Relaxed structures from a DFT study of these cases:
- C in place of one Co atom in the top plane of the Co/Si-terminated CoSi2(110) surface
- C in place of one Co atom 1.9 Å below the Co/Si-terminated CoSi2(110) surface
- C in place of one Co atom 3.8 Å below the Co/Si-terminated CoSi2(110) surface

They can include metastable forms, forms that only their symmetry keeps from distorting, and reference structures, such as a clean host or a free molecule. Many lattices were held, and may come from another functional. Learned potentials proposed many of the starting structures, and made any amorphous part.

A slab (1 C, 23 Co and 48 Si atoms), relaxed in rev-vdW-DF2 with the first 24 atoms held:
72
Lattice="9.2596 0 0 -3.0865 8.73 0 0 0 23" pbc="T T F"
Si 0.772 1.091 5.5
Co 3.086 1.091 5.5
Si 5.401 1.091 5.5
Co 0 3.274 5.5
Si 2.315 3.274 5.5
Si 6.945 3.274 5.5
Si -0.772 5.456 5.5
Si 3.858 5.456 5.5
Co 6.173 5.456 5.5
Si 0.772 7.639 5.5
Co 3.086 7.639 5.5
Si 5.402 7.639 5.5
Co 0 0 7.39
Si 2.315 0 7.39
Si 6.945 0 7.39
Si -0.772 2.183 7.39
Si 3.858 2.183 7.39
Co 6.173 2.183 7.39
Si 0.772 4.365 7.39
Co 3.087 4.365 7.39
Si 5.401 4.365 7.39
Si -2.315 6.548 7.39
Co 0 6.548 7.39
Si 2.315 6.548 7.39
Si 0.78 1.103 9.281
Co 3.099 1.091 9.283
Si 5.4 1.103 9.291
Co -0.004 3.286 9.283
Si 2.318 3.278 9.3
Si 6.936 3.274 9.289
Si 3.853 5.449 9.281
Si -0.76 5.459 9.291
Co 6.179 5.469 9.282
Si 0.774 7.631 9.289
Co 3.097 7.649 9.282
Si 5.416 7.659 9.299
Si 6.949 0.032 11.145
Si -2.287 6.563 11.145
Co 0.034 0.048 11.192
Si 3.827 2.159 11.22
Co 6.149 2.194 11.191
Si 8.479 2.2 11.187
Si 0.759 4.329 11.22
Co 3.082 4.359 11.193
Si 5.386 4.367 11.151
Co 0.018 6.529 11.191
Si 2.321 6.534 11.151
Si -0.753 8.728 11.186
Si 5.332 7.543 12.872
Co 6.203 5.453 12.996
Co 3.072 7.667 12.995
Co 2.978 1.072 13.121
Si 5.376 1.126 13.11
Co 0.016 3.166 13.121
Si 6.933 3.262 13.09
Si -0.732 5.445 13.11
Si 3.853 5.45 13.094
Si 0.763 7.625 13.09
Si 2.334 3.302 13.151
Si 0.66 0.935 13.362
C 5.898 8.344 14.543
Si 7.093 0.005 14.894
Si 5.461 4.454 14.949
Si 2.377 6.636 14.949
Si -2.361 6.692 14.894
Si 3.896 2.249 14.995
Co 6.223 2.175 14.986
Si 0.82 4.423 14.995
Co 3.131 4.43 14.977
Co -0.026 6.594 14.986
Si 2.802 0.059 15.145
Si -0.88 2.661 15.145

A slab (1 C, 23 Co and 48 Si atoms), relaxed in rev-vdW-DF2 with the first 24 atoms held:
72
Lattice="9.2596 0 0 -3.0865 8.73 0 0 0 23" pbc="T T F"
Si 0.772 1.091 5.5
Co 3.086 1.091 5.5
Si 5.401 1.091 5.5
Co 0 3.274 5.5
Si 2.315 3.274 5.5
Si 6.945 3.274 5.5
Si -0.772 5.456 5.5
Si 3.858 5.456 5.5
Co 6.173 5.456 5.5
Si 0.772 7.639 5.5
Co 3.086 7.639 5.5
Si 5.402 7.639 5.5
Co 0 0 7.39
Si 2.315 0 7.39
Si 6.945 0 7.39
Si -0.772 2.183 7.39
Si 3.858 2.183 7.39
Co 6.173 2.183 7.39
Si 0.772 4.365 7.39
Co 3.087 4.365 7.39
Si 5.401 4.365 7.39
Si -2.315 6.548 7.39
Co 0 6.548 7.39
Si 2.315 6.548 7.39
Si 0.775 1.1 9.269
Co 3.09 1.099 9.299
Si 5.398 1.091 9.281
Co -0.002 3.285 9.285
Si 2.315 3.283 9.299
Si 6.937 3.258 9.293
Co 6.183 5.447 9.271
Si -0.749 5.465 9.296
Si 3.856 5.451 9.29
Si 0.776 7.635 9.285
Co 3.088 7.636 9.302
Si 5.406 7.634 9.272
Co 0.016 0.005 11.148
Si 5.382 4.339 11.131
Si -2.268 6.545 11.123
Si 2.334 0.008 11.188
Si 3.822 2.162 11.23
Co 6.139 2.153 11.188
Si 8.468 2.188 11.158
Si 0.762 4.349 11.202
Co 3.077 4.373 11.203
Co 0.048 6.562 11.203
Si 2.357 6.581 11.236
Si 3.86 8.724 11.179
Si 5.454 7.566 12.943
Co 6.189 5.433 12.953
Si 0.715 1.048 13.068
Si 5.374 1.123 13.121
Co -0.012 3.198 13.088
Si 2.31 3.302 13.123
Si 6.922 3.259 13.064
Si 3.876 5.442 13.098
Si -0.753 5.45 13.075
Si 0.795 7.646 13.115
Co 2.999 1.07 13.18
Co 3.192 7.711 13.192
C 6.185 8.394 14.63
Si 7.379 0.153 14.859
Si 3.936 2.251 14.946
Si 5.437 4.421 14.947
Si 2.26 6.523 14.912
Si 6.878 6.465 14.929
Co -0.073 6.576 14.941
Co 6.26 2.183 14.988
Si 0.818 4.409 14.977
Co 3.117 4.39 14.955
Si -1.043 8.646 14.956
Si -0.878 2.734 15.151

A slab (1 C, 23 Co and 48 Si atoms), relaxed in rev-vdW-DF2 with the first 24 atoms held:
72
Lattice="9.2596 0 0 -3.0865 8.73 0 0 0 23" pbc="T T F"
Si 0.772 1.091 5.5
Co 3.086 1.091 5.5
Si 5.401 1.091 5.5
Co 0 3.274 5.5
Si 2.315 3.274 5.5
Si 6.945 3.274 5.5
Si -0.772 5.456 5.5
Si 3.858 5.456 5.5
Co 6.173 5.456 5.5
Si 0.772 7.639 5.5
Co 3.086 7.639 5.5
Si 5.402 7.639 5.5
Co 0 0 7.39
Si 2.315 0 7.39
Si 6.945 0 7.39
Si -0.772 2.183 7.39
Si 3.858 2.183 7.39
Co 6.173 2.183 7.39
Si 0.772 4.365 7.39
Co 3.087 4.365 7.39
Si 5.401 4.365 7.39
Si -2.315 6.548 7.39
Co 0 6.548 7.39
Si 2.315 6.548 7.39
Si 0.77 1.069 9.3
Co 3.087 1.086 9.267
Si 5.404 1.118 9.305
Co 0.001 3.263 9.279
Si 2.326 3.271 9.286
Si 6.949 3.271 9.27
Si -0.765 5.452 9.272
Si 3.848 5.466 9.277
Co 6.175 5.462 9.346
Si 0.745 7.623 9.309
Co 3.068 7.649 9.29
Si 5.387 7.642 9.276
Si 2.312 0.003 11.148
Si 0.798 4.347 11.145
Si 6.926 0.033 11.162
Si -0.734 2.151 11.156
Si 3.845 2.173 11.152
Co 6.181 2.264 11.21
Co 3.103 4.379 11.175
Si 5.392 4.404 11.21
Co -0.073 6.513 11.226
Si 2.277 6.571 11.166
Co 6.164 8.669 11.199
Si 6.904 6.506 11.266
C 5.841 5.58 12.865
Co 3.072 1.069 13.003
Co 0.009 3.3 13.037
Si 3.799 5.502 13.026
Co 3.101 7.673 13.037
Si 0.767 1.09 13.091
Si 5.38 1.12 13.1
Si 7.034 3.183 13.069
Si 2.349 3.26 13.093
Si -0.595 5.451 13.135
Si 0.789 7.648 13.109
Si 5.396 7.625 13.087
Si 5.654 4.716 14.684
Co 6.061 2.424 14.891
Co 3.356 4.332 14.884
Co 0.046 6.498 14.941
Co 6.125 8.706 14.896
Si 2.328 0.013 14.958
Si 6.879 0.125 14.96
Si 3.758 2.041 15
Si -0.776 2.195 14.989
Si 0.935 4.325 14.982
Si 2.396 6.541 14.982
Si -2.208 6.668 15.196

A slab (1 C, 23 Co and 48 Si atoms), relaxed in rev-vdW-DF2 with the first 24 atoms held:
72
Lattice="9.2596 0 0 -3.0865 8.73 0 0 0 23" pbc="T T F"
Si 0.772 1.091 5.5
Co 3.086 1.091 5.5
Si 5.401 1.091 5.5
Co 0 3.274 5.5
Si 2.315 3.274 5.5
Si 6.945 3.274 5.5
Si -0.772 5.456 5.5
Si 3.858 5.456 5.5
Co 6.173 5.456 5.5
Si 0.772 7.639 5.5
Co 3.086 7.639 5.5
Si 5.402 7.639 5.5
Co 0 0 7.39
Si 2.315 0 7.39
Si 6.945 0 7.39
Si -0.772 2.183 7.39
Si 3.858 2.183 7.39
Co 6.173 2.183 7.39
Si 0.772 4.365 7.39
Co 3.087 4.365 7.39
Si 5.401 4.365 7.39
Si -2.315 6.548 7.39
Co 0 6.548 7.39
Si 2.315 6.548 7.39
Si 0.77 1.089 9.235
Co 3.044 1.081 9.302
Si 5.38 1.099 9.282
Co 0.004 3.231 9.302
Si 2.328 3.293 9.286
Si 6.931 3.292 9.284
Si -0.757 5.439 9.282
Si 3.846 5.439 9.285
Co 6.166 5.507 9.301
Si 0.793 7.633 9.284
Co 3.137 7.649 9.301
Si 5.422 7.667 9.277
C 0.026 0.035 10.846
Si 2.19 0.011 11.149
Si -0.721 2.071 11.149
Co 6.245 2.134 11.179
Si 3.894 2.185 11.17
Si 5.408 4.325 11.169
Si 0.761 4.4 11.17
Co 3.086 4.364 11.179
Si 2.275 6.54 11.169
Co -0.07 6.6 11.179
Si 6.914 6.593 11.157
Si 3.912 8.717 11.157
Co 3.02 1.051 12.959
Co -0.016 3.198 12.96
Co 6.178 5.52 12.97
Co 3.145 7.664 12.97
Si 5.369 1.099 13.112
Si 2.324 3.286 13.097
Si 6.922 3.291 13.115
Si -0.754 5.429 13.112
Si 3.842 5.433 13.104
Si 0.795 7.623 13.115
Si 0.812 1.148 13.272
Si 5.358 7.577 13.262
Si 3.795 2.117 14.944
Co 6.138 2.197 14.941
Si 0.731 4.284 14.944
Si 5.431 4.431 14.947
Co 0.026 6.52 14.941
Si 2.368 6.597 14.947
Co 6.169 8.724 14.943
Si 2.383 0.015 15.02
Si -0.78 2.252 15.019
Co 3.08 4.356 14.952
Si 6.944 6.47 15.021
Si 3.785 8.704 15.021

A slab (1 C, 23 Co and 48 Si atoms), relaxed in rev-vdW-DF2 with the first 24 atoms held:
72
Lattice="9.2596 0 0 -3.0865 8.73 0 0 0 23" pbc="T T F"
Si 0.772 1.091 5.5
Co 3.086 1.091 5.5
Si 5.401 1.091 5.5
Co 0 3.274 5.5
Si 2.315 3.274 5.5
Si 6.945 3.274 5.5
Si -0.772 5.456 5.5
Si 3.858 5.456 5.5
Co 6.173 5.456 5.5
Si 0.772 7.639 5.5
Co 3.086 7.639 5.5
Si 5.402 7.639 5.5
Co 0 0 7.39
Si 2.315 0 7.39
Si 6.945 0 7.39
Si -0.772 2.183 7.39
Si 3.858 2.183 7.39
Co 6.173 2.183 7.39
Si 0.772 4.365 7.39
Co 3.087 4.365 7.39
Si 5.401 4.365 7.39
Si -2.315 6.548 7.39
Co 0 6.548 7.39
Si 2.315 6.548 7.39
Si 5.409 7.649 9.247
Si 0.757 1.07 9.264
Co 3.038 1.081 9.301
Si 5.379 1.098 9.283
Co 0.006 3.224 9.302
Si 2.327 3.292 9.285
Si 6.931 3.292 9.282
Si -0.758 5.438 9.283
Si 3.845 5.438 9.285
Co 6.168 5.503 9.302
Si 0.793 7.632 9.282
Co 3.132 7.65 9.302
C 6.167 8.712 10.852
Si 2.239 0.013 11.154
Si -0.735 2.115 11.155
Co 6.244 2.132 11.178
Si 3.898 2.188 11.169
Si 5.411 4.329 11.17
Si 0.764 4.404 11.169
Co 3.087 4.366 11.179
Si 2.277 6.544 11.17
Co -0.072 6.597 11.179
Si 6.898 6.644 11.151
Si 3.96 8.719 11.152
Co 3.025 1.062 12.966
Co -0.008 3.207 12.967
Co 6.186 5.53 12.962
Co 3.151 7.675 12.963
Si 5.375 1.105 13.113
Si 2.329 3.294 13.102
Si 6.926 3.299 13.112
Si -0.75 5.436 13.114
Si 3.848 5.441 13.099
Si 0.801 7.629 13.112
Si 0.813 1.151 13.259
Si 5.361 7.582 13.262
Co 0.002 0.003 14.939
Si 3.803 2.129 14.945
Co 6.144 2.207 14.94
Si 0.74 4.295 14.945
Si 5.44 4.443 14.944
Co 0.033 6.529 14.94
Si 2.375 6.607 14.944
Si 2.385 0.023 15.018
Si -0.774 2.257 15.019
Co 3.09 4.369 14.952
Si 6.951 6.478 15.018
Si 3.791 8.713 15.017
